Relaxed structures: Fm-3m BaF2(110) on I-42d CuAlTe2(110)

2 cells of BaF2(110) on 1 of CuAlTe2(110), with [1-12] along [1-11]; the film is strained by −2.2% and −2.8% in the plane and +2.4% along its normal. The learned potential PET-MAD placed the film on the substrate, for up to three pairs of terminations. DFT then relaxed up to 6 Å on each side of the interface, with the rest of the substrate held and the rest of the film rigid, and the same atoms of each slab alone.

The interface (9 Al, 18 Ba, 9 Cu, 36 F and 18 Te atoms), relaxed in r2SCAN+rVV10:
90
Lattice="7.3394 0 0 -2.4061 6.9338 0 0 0 51.2" pbc="T T F"
Te -0.092 2.566 6.614
Te 2.344 6.087 6.956
Cu 6.935 0.307 7.655
Al 1.873 3.648 7.747
Cu -0.842 3.397 8.908
Al 3.651 0.074 9.12
Te 3.84 2.682 9.145
Te -1.187 5.999 9.128
Te 0.058 2.599 11.207
Cu 2.492 3.472 11.19
Al 4.923 6.899 11.25
Te 2.444 6.05 11.279
Te 3.663 2.569 13.329
Cu 3.67 0 13.367
Al -1.203 3.467 13.367
Te -1.166 6.098 13.404
Cu 0 0 15.494
Te -0.007 2.569 15.532
Al 2.467 3.467 15.494
Te 2.504 6.098 15.456
Al 3.67 0 17.621
Cu -1.203 3.467 17.621
Te -1.21 6.036 17.584
Te 3.707 2.631 17.659
Te 0.021 2.623 19.711
Cu 2.453 3.467 19.74
Te 2.476 6.04 19.796
Al -2.387 6.924 19.752
Te 3.61 2.556 21.841
Al 6.08 3.44 21.854
Te -1.054 6.07 21.868
Cu 1.431 6.915 21.985
Cu 6.981 0.118 23.383
Al 2.307 3.59 23.882
Te -0.121 2.568 24.046
Te 2.433 6.122 24.22
F 3.006 2.922 25.326
Ba 2.651 0.532 26.691
Ba 5.173 4.201 26.663
F -2.169 6.734 26.844
F 0.252 4.924 26.856
F 4.74 1.807 27.207
F 3.876 4.923 28.843
Ba 6.294 0.691 28.902
F 1.507 1.568 28.857
F -1.03 3.339 28.981
Ba 1.403 4.149 29.019
F 1.395 6.717 28.979
Ba 2.629 0.686 31.17
F 5.107 1.528 31.185
F 2.613 3.3 31.205
Ba 5.085 4.146 31.166
F 0.234 4.993 31.195
F -2.258 6.769 31.153
Ba 6.294 0.683 33.416
F 1.434 1.531 33.416
F -1.057 3.302 33.416
Ba 1.421 4.149 33.416
F 3.901 4.998 33.416
F 1.41 6.769 33.416
Ba 2.625 0.683 35.645
F 5.104 1.531 35.645
F 2.613 3.302 35.644
Ba 5.091 4.149 35.645
F 0.231 4.998 35.645
F -2.26 6.769 35.644
Ba 6.294 0.683 37.873
F 1.434 1.531 37.873
F -1.057 3.302 37.872
Ba 1.421 4.149 37.873
F 3.901 4.998 37.873
F 1.41 6.769 37.872
Ba 2.624 0.681 40.094
F 5.11 1.527 40.12
F 2.612 3.305 40.119
Ba 5.091 4.148 40.094
F 0.237 4.994 40.12
F -2.261 6.772 40.119
F 1.446 1.522 42.337
F -1.064 3.309 42.335
F 3.912 4.989 42.337
F 1.403 6.776 42.335
Ba 6.294 0.68 42.399
Ba 1.422 4.147 42.399
Ba 2.627 0.68 44.456
F 5.034 1.579 44.534
F 2.692 3.246 44.532
Ba 5.093 4.147 44.456
F 0.162 5.046 44.534
F -2.181 6.713 44.532

The strained slab of Fm-3m BaF2(110) alone (18 Ba and 36 F atoms), relaxed in r2SCAN+rVV10:
54
Lattice="7.3394 0 0 -2.4061 6.9338 0 0 0 32" pbc="T T F"
F 5.058 1.568 7.11
F 2.716 3.235 7.113
F 0.185 5.035 7.11
F -2.157 6.702 7.113
Ba 2.65 0.669 7.188
Ba 5.117 4.136 7.188
Ba 6.318 0.67 9.246
Ba 1.445 4.137 9.246
F 1.469 1.511 9.307
F -1.04 3.298 9.309
F 3.936 4.978 9.307
F 1.427 6.765 9.309
Ba 2.648 0.67 11.549
F 5.133 1.516 11.525
F 2.634 3.295 11.525
Ba 5.114 4.137 11.549
F 0.261 4.983 11.525
F -2.238 6.762 11.525
Ba 6.318 0.672 13.772
F 1.458 1.52 13.772
F -1.033 3.292 13.771
Ba 1.445 4.139 13.772
F 3.925 4.987 13.772
F 1.434 6.758 13.771
Ba 2.648 0.672 16
F 5.128 1.52 16
F 2.637 3.292 15.999
Ba 5.115 4.139 16
F 0.255 4.987 16
F -2.236 6.758 15.999
Ba 6.318 0.672 18.229
F 1.458 1.52 18.228
F -1.033 3.292 18.228
Ba 1.445 4.139 18.229
F 3.925 4.987 18.228
F 1.434 6.758 18.228
Ba 2.648 0.67 20.45
Ba 5.115 4.137 20.45
F 5.134 1.516 20.475
F 2.635 3.294 20.475
F 0.261 4.983 20.475
F -2.237 6.761 20.475
F 1.469 1.511 22.692
F -1.04 3.298 22.69
F 3.936 4.978 22.692
F 1.427 6.765 22.69
Ba 6.318 0.669 22.754
Ba 1.446 4.136 22.754
Ba 2.65 0.669 24.812
Ba 5.117 4.136 24.812
F 5.058 1.568 24.89
F 2.716 3.235 24.887
F 0.186 5.035 24.89
F -2.157 6.702 24.887
